Relaxed surfaces of ZnInAlO4 (Cmcm)

Miller indices refer to the conventional cell with roughly a = 5.8 Å, b = 8.9 Å, c = 6.4 Å. A slab's termination, or an adsorbate's site, needn't be the most stable one. Unless it was free, the lattice is the bulk crystal's, which may come from another functional.

A (110) slab (6 Al, 6 In, 24 O and 6 Zn atoms), relaxed in r2SCAN:
42
Lattice="5.2604 0 0 0 6.3478 0 0 0 27.3737" pbc="T T F"
O 1.75 0.109 7.513
Al 2.608 1.587 7.546
O 1.75 3.065 7.513
Zn 2.635 4.761 7.483
O 4.497 4.761 7.645
O 4.294 1.587 7.763
In 5.246 3.195 8.803
In 5.246 6.327 8.803
O 3.445 3.299 10.025
O 3.445 6.223 10.025
O 0.953 4.761 10.059
O 0.761 1.587 10.159
Zn 2.845 1.587 10.578
Al 2.673 4.761 10.576
Al 0.478 1.587 11.951
Zn 0.355 4.761 12.043
O 2.424 4.761 12.362
O 4.926 0.141 12.496
O 2.2 1.587 12.503
O 4.926 3.033 12.496
In 3.165 0 13.687
In 3.165 3.174 13.687
O 1.405 3.314 14.878
O 4.13 4.761 14.871
O 1.405 6.207 14.878
O 3.906 1.587 15.012
Zn 0.715 1.587 15.331
Al 0.592 4.761 15.423
Al 3.657 1.587 16.797
Zn 3.485 4.761 16.795
O 0.309 4.761 17.215
O 2.886 0.125 17.349
O 0.117 1.587 17.315
O 2.886 3.049 17.349
In 1.084 0.021 18.57
In 1.084 3.153 18.57
O 2.036 4.761 19.611
O 1.833 1.587 19.729
Al 3.723 4.761 19.827
Zn 3.696 1.587 19.891
O 4.581 3.283 19.861
O 4.581 6.238 19.861

A (112) slab (8 Al, 8 In, 32 O and 8 Zn atoms), relaxed in r2SCAN:
56
Lattice="5.2604 0 0 -1.0699 11.5508 0 0 0 23.7982" pbc="T T F"
O 0.829 0.15 7.166
O 3.284 2.156 7.275
O 3.223 5.738 7.341
O -0.119 7.945 7.503
Al 4.866 1.42 7.705
Zn 1.841 7.255 7.768
In 2.276 3.917 7.874
In 4.282 9.833 7.95
Zn 2.302 0.743 8.34
O 0.475 2.854 8.291
Al 4.545 6.456 8.282
O 2.413 8.968 8.505
O 0.877 5.665 8.593
O 4.175 0.162 8.784
O 3.766 6.759 9.838
O 2.898 3.762 9.943
O -0.082 9.756 9.892
Zn -0.272 3.451 10.014
Al 1.651 9.295 10.085
O 1.671 1.123 10.172
In 2.047 5.709 10.546
In 4.146 11.528 10.688
Al 2.6 2.324 11.031
O 1.362 7.766 11.032
Zn -0.656 8.023 10.994
O 2.402 10.436 11.16
O 4.33 1.909 11.28
O 0.292 4.785 11.27
O 1.803 2.735 12.528
O 3.025 5.611 12.518
O 3.883 8.634 12.639
Al 4.755 5.196 12.768
Zn 1.682 11.047 12.804
O -0.337 11.305 12.766
In 2.14 7.543 13.11
In 0.048 1.81 13.252
O 0.424 6.396 13.626
Al -0.625 9.776 13.713
Zn 2.367 4.068 13.784
O 4.458 3.757 13.855
O 1.108 9.315 13.907
O 3.59 0.761 13.96
O 3.181 7.358 15.014
O 1.218 1.855 15.205
O 3.873 10.103 15.293
Al 2.811 1.064 15.516
O 1.621 4.666 15.507
Zn -0.207 6.777 15.458
In 2.003 9.238 15.848
In -0.18 3.602 15.924
Zn 0.254 0.264 16.03
Al 2.489 6.099 16.093
O 1.145 11.125 16.296
O 4.133 1.782 16.457
O 4.072 5.364 16.523
O 1.267 7.37 16.632

A (010) slab (6 Al, 6 In, 24 O and 6 Zn atoms), relaxed in r2SCAN:
42
Lattice="5.7706 0 0 0 6.3478 0 0 0 27.6964" pbc="T T F"
O 0 3.312 7.215
O 0 6.21 7.215
Zn 0 1.587 7.402
Al 0 4.761 8.056
O 1.42 4.761 9.294
O 4.351 4.761 9.294
O 1.464 1.587 9.575
O 4.306 1.587 9.575
In 2.885 3.186 9.578
In 2.885 6.336 9.578
Al 0 1.587 10.641
Zn 0 4.761 10.864
O 0 0.146 11.668
O 0 3.028 11.668
O 2.885 3.326 11.655
O 2.885 6.196 11.655
Zn 2.885 1.587 12.384
Al 2.885 4.761 12.608
In 0 0 13.848
In 0 3.174 13.848
O 1.506 4.761 13.754
O 4.265 4.761 13.754
O 1.506 1.587 13.942
O 4.265 1.587 13.942
Al 2.885 1.587 15.088
Zn 2.885 4.761 15.313
O 2.885 0.152 16.041
O 2.885 3.022 16.041
O 0 3.32 16.028
O 0 6.202 16.028
Zn 0 1.587 16.832
Al 0 4.761 17.056
In 2.885 0.012 18.118
In 2.885 3.162 18.118
O 1.464 4.761 18.122
O 4.306 4.761 18.122
O 1.42 1.587 18.403
O 4.351 1.587 18.403
Al 0 1.587 19.64
Zn 0 4.761 20.294
O 0 0.138 20.482
O 0 3.036 20.482

A (130) slab (8 Al, 8 In, 32 O and 8 Zn atoms), relaxed in r2SCAN:
56
Lattice="6.3478 0 0 0 9.7094 0 0 0 23.7903" pbc="T T F"
O 3.316 7.055 7.164
O 6.206 7.055 7.164
O 4.761 1.658 7.287
O 1.587 1.819 7.492
Zn 1.587 7.045 7.466
Zn 4.761 3.414 8.043
Al 4.761 7.202 8.031
In 3.205 0.537 8.137
In 6.317 0.537 8.137
Al 1.587 3.413 8.146
O 0.104 4.174 8.542
O 3.07 4.174 8.542
O 4.761 8.911 8.704
O 1.587 9.056 8.795
O 4.761 6.431 9.725
O 3.307 1.611 9.959
O 6.215 1.611 9.959
O 1.587 6.517 10.062
Al 1.587 8.255 10.412
In 3.176 5.187 10.519
In 6.345 5.187 10.519
Zn 1.587 1.703 10.728
Zn 4.761 8.285 10.661
Al 4.761 1.971 10.836
O 4.761 3.763 11.094
O 1.587 3.816 11.283
O 0.161 8.76 11.311
O 3.013 8.76 11.311
O 4.761 1.328 12.507
O 3.335 6.094 12.48
O 6.186 6.094 12.48
O 1.587 1.382 12.696
Al 1.587 3.174 12.955
Zn 4.761 3.441 13.062
Zn 1.587 6.569 13.129
In 0.002 9.666 13.271
In 3.171 9.666 13.271
Al 4.761 6.599 13.379
O 4.761 8.337 13.729
O 0.133 3.533 13.832
O 3.041 3.533 13.832
O 1.587 8.423 14.065
O 4.761 5.798 14.996
O 1.587 5.942 15.087
O 3.278 0.971 15.248
O 6.244 0.971 15.248
Al 4.761 1.732 15.645
Zn 1.587 1.731 15.747
In 0.031 4.607 15.653
In 3.143 4.607 15.653
Al 1.587 7.652 15.759
O 4.761 3.325 16.299
Zn 4.761 7.809 16.324
O 1.587 3.487 16.503
O 0.142 7.799 16.626
O 3.032 7.799 16.626
